Relaxed structures: P4/mmm MnGa(001) on Fd-3m Ti2C(100)

5 cells of MnGa(001) on 1 of Ti2C(100), with [2-10] along [011]; the film is strained by −1.5% and −1.5% in the plane and +1.7% along its normal. The learned potential PET-MAD placed the film on the substrate, for up to three pairs of terminations. DFT then relaxed up to 6 Å on each side of the interface, with the rest of the substrate held and the rest of the film rigid, and the same atoms of each slab alone.

The interface (12 C, 20 Ga, 20 Mn and 24 Ti atoms), relaxed in r2SCAN+rVV10:
76
Lattice="6.0895 0 0 0 6.0895 0 0 0 40.32" pbc="T T F"
C 1.515 0 7.254
C 4.572 6.088 7.256
Ti 3.043 1.426 7.407
Ti 3.044 4.661 7.405
Ti 6.089 1.419 7.486
Ti 0.002 4.67 7.478
Ti 4.506 0 9.466
C 3.044 1.513 9.466
Ti 1.597 3.045 9.476
Ti 4.488 3.047 9.475
C 3.044 4.576 9.465
Ti 1.582 6.088 9.467
Ti 0 1.595 11.625
Ti 3.044 1.598 11.554
C 1.52 3.044 11.579
C 4.57 3.044 11.577
Ti 0.001 4.496 11.624
Ti 3.045 4.496 11.556
C -0.001 1.516 13.708
Ti 1.444 3.041 13.675
Ti 4.641 3.044 13.671
C -0.001 4.566 13.714
Ti 1.45 6.081 13.757
Ti 4.639 6.084 13.755
C 4.555 0.001 15.845
Ti 0.004 1.444 15.794
Ti 6.086 4.64 15.799
Ti 3.035 1.451 15.888
C 1.531 6.074 15.851
Ti 3.049 4.637 15.969
Ti 4.532 0.103 17.935
Ti 1.632 0.001 17.964
C 3.029 1.561 17.976
Ti 1.482 2.971 17.961
Ti 4.431 3.104 17.988
C 3.02 4.583 18.193
Mn 2.942 1.529 20.019
Mn 0.354 0.295 20.234
Mn 1.722 4.082 20.18
Mn 4.099 5.007 20.171
Mn 5.517 2.702 20.268
Ga 4.692 0.884 22.002
Ga 1.175 2.117 22.004
Ga 3.537 3.287 22
Ga 5.968 4.55 22.021
Ga 2.321 5.812 21.994
Mn 0.488 0.285 23.824
Mn 5.373 2.717 23.82
Mn 1.72 3.947 23.838
Mn 4.137 5.147 23.836
Mn 2.931 1.502 23.877
Ga 4.756 0.893 25.671
Ga 1.103 2.111 25.671
Ga 3.539 3.329 25.671
Ga 5.974 4.547 25.671
Ga 2.321 5.765 25.671
Mn 0.494 0.284 27.523
Mn 2.93 1.502 27.523
Mn 5.365 2.72 27.523
Mn 1.712 3.938 27.523
Mn 4.148 5.156 27.523
Ga 4.756 0.893 29.375
Ga 1.103 2.111 29.375
Ga 3.539 3.329 29.375
Ga 5.974 4.547 29.375
Ga 2.321 5.765 29.375
Mn 0.494 0.284 31.226
Mn 2.93 1.502 31.226
Mn 5.365 2.72 31.226
Mn 1.712 3.938 31.226
Mn 4.148 5.156 31.226
Ga 4.756 0.893 33.078
Ga 1.103 2.111 33.078
Ga 3.539 3.329 33.078
Ga 5.974 4.547 33.078
Ga 2.321 5.765 33.078

The slab of Fd-3m Ti2C(100) alone (12 C and 24 Ti atoms), relaxed in r2SCAN+rVV10:
36
Lattice="6.0895 0 0 0 6.0895 0 0 0 24" pbc="T T F"
C 1.515 0 6.613
C 4.572 6.088 6.615
Ti 3.043 1.426 6.766
Ti 6.089 1.419 6.845
Ti 0.002 4.67 6.838
Ti 3.044 4.661 6.764
Ti 4.506 0 8.825
C 3.044 1.513 8.825
Ti 1.597 3.045 8.835
Ti 4.488 3.047 8.834
C 3.044 4.576 8.824
Ti 1.582 6.088 8.826
Ti 3.044 1.598 10.913
C 1.52 3.044 10.938
C 4.57 3.044 10.936
Ti 3.045 4.496 10.915
Ti 0 1.595 10.984
Ti 0.001 4.496 10.983
Ti 1.436 3.045 13.036
Ti 4.653 3.046 13.035
Ti 1.445 0.001 13.126
Ti 4.644 0.001 13.125
C 0 1.52 13.088
C 0 4.57 13.087
C 1.536 0 15.211
C 4.553 0 15.211
Ti 0 1.435 15.195
Ti 0 4.655 15.195
Ti 3.045 1.465 15.26
Ti 3.045 4.625 15.26
Ti 1.645 3.045 17.227
Ti 4.444 3.045 17.227
Ti 1.621 0 17.274
Ti 4.468 0 17.274
C 3.045 1.538 17.446
C 3.045 4.552 17.446

The strained slab of P4/mmm MnGa(001) alone (20 Ga and 20 Mn atoms), relaxed in r2SCAN+rVV10:
40
Lattice="6.0895 0 0 0 6.0895 0 0 0 26.88" pbc="T T F"
Mn 0.492 0.283 6.974
Mn 2.927 1.501 6.974
Mn 5.363 2.719 6.974
Mn 1.71 3.937 6.974
Mn 4.145 5.155 6.974
Ga 4.754 0.892 8.826
Ga 1.101 2.11 8.826
Ga 3.536 3.328 8.826
Ga 5.972 4.546 8.826
Ga 2.318 5.764 8.826
Mn 0.492 0.283 10.667
Mn 2.927 1.501 10.667
Mn 5.363 2.719 10.667
Mn 1.71 3.937 10.667
Mn 4.145 5.155 10.667
Ga 4.754 0.892 12.514
Ga 1.101 2.11 12.514
Ga 3.536 3.328 12.514
Ga 5.972 4.546 12.514
Ga 2.318 5.764 12.514
Mn 0.492 0.283 14.366
Mn 2.927 1.501 14.366
Mn 5.363 2.719 14.366
Mn 1.71 3.937 14.366
Mn 4.145 5.155 14.366
Ga 4.754 0.892 16.218
Ga 1.101 2.11 16.218
Ga 3.536 3.328 16.218
Ga 5.972 4.546 16.218
Ga 2.318 5.764 16.218
Mn 0.492 0.283 18.069
Mn 2.927 1.501 18.069
Mn 5.363 2.719 18.069
Mn 1.71 3.937 18.069
Mn 4.145 5.155 18.069
Ga 4.754 0.892 19.921
Ga 1.101 2.11 19.921
Ga 3.536 3.328 19.921
Ga 5.972 4.546 19.921
Ga 2.318 5.764 19.921
